Relaxed structures: Mg3TaN3

Biaxial strain was applied to Mg3TaN3 in the (100) plane. Positive strain is tensile. Indices refer to the conventional cell of the ordered crystal (Cmcm). The atoms and the rest of the lattice relaxed, so that the only stress is the imposed one.

Mg3TaN3 (Cmcm), relaxed in r2SCAN+SOC:
{"group": "Cmcm", "cell": {"a": 7.818, "b": 10.587, "c": 4.425}, "sites": [["Mg", "4c", 0, 0.1039, 0.75], ["Mg", "8g", 0.2258, 0.4056, 0.75], ["N", "4c", 0, 0.1214, 0.25], ["N", "8g", 0.2145, 0.3946, 0.25], ["Ta", "4c", 0, 0.3072, 0.25]]}

Mg3TaN3 (Cmcm), -2% biaxial strain in the (100) plane, relaxed in r2SCAN:
{"group": "Cmcm", "cell": {"a": 7.967, "b": 10.386, "c": 4.337}, "sites": [["Mg", "4c", 0, 0.1024, 0.75], ["Mg", "8g", 0.2275, 0.4031, 0.75], ["N", "4c", 0, 0.1193, 0.25], ["N", "8g", 0.2143, 0.3927, 0.25], ["Ta", "4c", 0, 0.3078, 0.25]]}

Mg3TaN3 (Cmcm), -2% biaxial strain in the (100) plane, relaxed in PBEsol:
{"group": "Cmcm", "cell": {"a": 8.003, "b": 10.217, "c": 4.358}, "sites": [["Mg", "4c", 0, 0.1029, 0.75], ["Mg", "8g", 0.227, 0.4, 0.75], ["N", "4c", 0, 0.1191, 0.25], ["N", "8g", 0.2162, 0.3913, 0.25], ["Ta", "4c", 0, 0.3091, 0.25]]}

Mg3TaN3 (Cmcm), -2% biaxial strain in the (100) plane, relaxed in r2SCAN+SOC:
{"group": "Cmcm", "cell": {"a": 7.969, "b": 10.376, "c": 4.337}, "sites": [["Mg", "4c", 0, 0.1025, 0.75], ["Mg", "8g", 0.2276, 0.403, 0.75], ["N", "4c", 0, 0.1194, 0.25], ["N", "8g", 0.2143, 0.3925, 0.25], ["Ta", "4c", 0, 0.3079, 0.25]]}

Mg3TaN3 (Cmcm), -1% biaxial strain in the (100) plane, relaxed in r2SCAN:
{"group": "Cmcm", "cell": {"a": 7.889, "b": 10.492, "c": 4.381}, "sites": [["Mg", "4c", 0, 0.1029, 0.75], ["Mg", "8g", 0.2265, 0.4045, 0.75], ["N", "4c", 0, 0.1201, 0.25], ["N", "8g", 0.2143, 0.3937, 0.25], ["Ta", "4c", 0, 0.3073, 0.25]]}

Mg3TaN3 (Cmcm), -1% biaxial strain in the (100) plane, relaxed in PBEsol:
{"group": "Cmcm", "cell": {"a": 7.924, "b": 10.322, "c": 4.403}, "sites": [["Mg", "4c", 0, 0.103, 0.75], ["Mg", "8g", 0.2256, 0.4015, 0.75], ["N", "4c", 0, 0.1194, 0.25], ["N", "8g", 0.216, 0.3924, 0.25], ["Ta", "4c", 0, 0.3081, 0.25]]}

Mg3TaN3 (Cmcm), -1% biaxial strain in the (100) plane, relaxed in r2SCAN+SOC:
{"group": "Cmcm", "cell": {"a": 7.891, "b": 10.482, "c": 4.381}, "sites": [["Mg", "4c", 0, 0.103, 0.75], ["Mg", "8g", 0.2265, 0.4044, 0.75], ["N", "4c", 0, 0.1201, 0.25], ["N", "8g", 0.2143, 0.3936, 0.25], ["Ta", "4c", 0, 0.3073, 0.25]]}

Mg3TaN3 (Cmcm), +1% biaxial strain in the (100) plane, relaxed in r2SCAN:
{"group": "Cmcm", "cell": {"a": 7.748, "b": 10.704, "c": 4.47}, "sites": [["Mg", "4c", 0, 0.1059, 0.75], ["Mg", "8g", 0.2257, 0.4069, 0.75], ["N", "4c", 0, 0.1235, 0.25], ["N", "8g", 0.215, 0.3959, 0.25], ["Ta", "4c", 0, 0.3077, 0.25]]}

Mg3TaN3 (Cmcm), +1% biaxial strain in the (100) plane, relaxed in PBEsol:
{"group": "Cmcm", "cell": {"a": 7.78, "b": 10.53, "c": 4.492}, "sites": [["Mg", "4c", 0, 0.1038, 0.75], ["Mg", "8g", 0.2236, 0.4042, 0.75], ["N", "4c", 0, 0.121, 0.25], ["N", "8g", 0.2158, 0.3944, 0.25], ["Ta", "4c", 0, 0.307, 0.25]]}

Mg3TaN3 (Cmcm), +1% biaxial strain in the (100) plane, relaxed in r2SCAN+SOC:
{"group": "Cmcm", "cell": {"a": 7.75, "b": 10.693, "c": 4.47}, "sites": [["Mg", "4c", 0, 0.106, 0.75], ["Mg", "8g", 0.2257, 0.4068, 0.75], ["N", "4c", 0, 0.1235, 0.25], ["N", "8g", 0.215, 0.3958, 0.25], ["Ta", "4c", 0, 0.3077, 0.25]]}

Mg3TaN3 (Cmcm), +2% biaxial strain in the (100) plane, relaxed in r2SCAN:
{"group": "Cmcm", "cell": {"a": 7.687, "b": 10.81, "c": 4.514}, "sites": [["Mg", "4c", 0, 0.1104, 0.75], ["Mg", "8g", 0.2267, 0.4079, 0.75], ["N", "4c", 0, 0.1274, 0.25], ["N", "8g", 0.2162, 0.3972, 0.25], ["Ta", "4c", 0, 0.3094, 0.25]]}

Mg3TaN3 (Cmcm), +2% biaxial strain in the (100) plane, relaxed in PBEsol:
{"group": "Cmcm", "cell": {"a": 7.715, "b": 10.634, "c": 4.536}, "sites": [["Mg", "4c", 0, 0.1051, 0.75], ["Mg", "8g", 0.2231, 0.4054, 0.75], ["N", "4c", 0, 0.1227, 0.25], ["N", "8g", 0.216, 0.3955, 0.25], ["Ta", "4c", 0, 0.3072, 0.25]]}

Mg3TaN3 (Cmcm), +2% biaxial strain in the (100) plane, relaxed in r2SCAN+SOC:
{"group": "Cmcm", "cell": {"a": 7.688, "b": 10.799, "c": 4.514}, "sites": [["Mg", "4c", 0, 0.1101, 0.75], ["Mg", "8g", 0.2266, 0.4078, 0.75], ["N", "4c", 0, 0.1272, 0.25], ["N", "8g", 0.2161, 0.3971, 0.25], ["Ta", "4c", 0, 0.3093, 0.25]]}

Mg3TaN3 (Cmcm), +2% biaxial strain in the (100) plane, other dimensions held, relaxed in r2SCAN:
{"group": "Cmcm", "cell": {"a": 7.816, "b": 10.81, "c": 4.514}, "sites": [["Mg", "4c", 0, 0.1113, 0.75], ["Mg", "8g", 0.2283, 0.4075, 0.75], ["N", "4c", 0, 0.1281, 0.25], ["N", "8g", 0.2151, 0.3967, 0.25], ["Ta", "4c", 0, 0.3103, 0.25]]}

Mg3TaN3 (Cmcm), +2% biaxial strain in the (100) plane, other dimensions held, relaxed in PBEsol:
{"group": "Cmcm", "cell": {"a": 7.849, "b": 10.634, "c": 4.536}, "sites": [["Mg", "4c", 0, 0.1057, 0.75], ["Mg", "8g", 0.2246, 0.4048, 0.75], ["N", "4c", 0, 0.1232, 0.25], ["N", "8g", 0.2146, 0.3949, 0.25], ["Ta", "4c", 0, 0.3081, 0.25]]}

Mg3TaN3 (Cmcm), +2% biaxial strain in the (100) plane, other dimensions held, relaxed in r2SCAN+SOC:
{"group": "Cmcm", "cell": {"a": 7.818, "b": 10.799, "c": 4.514}, "sites": [["Mg", "4c", 0, 0.111, 0.75], ["Mg", "8g", 0.2281, 0.4074, 0.75], ["N", "4c", 0, 0.1278, 0.25], ["N", "8g", 0.215, 0.3966, 0.25], ["Ta", "4c", 0, 0.3102, 0.25]]}
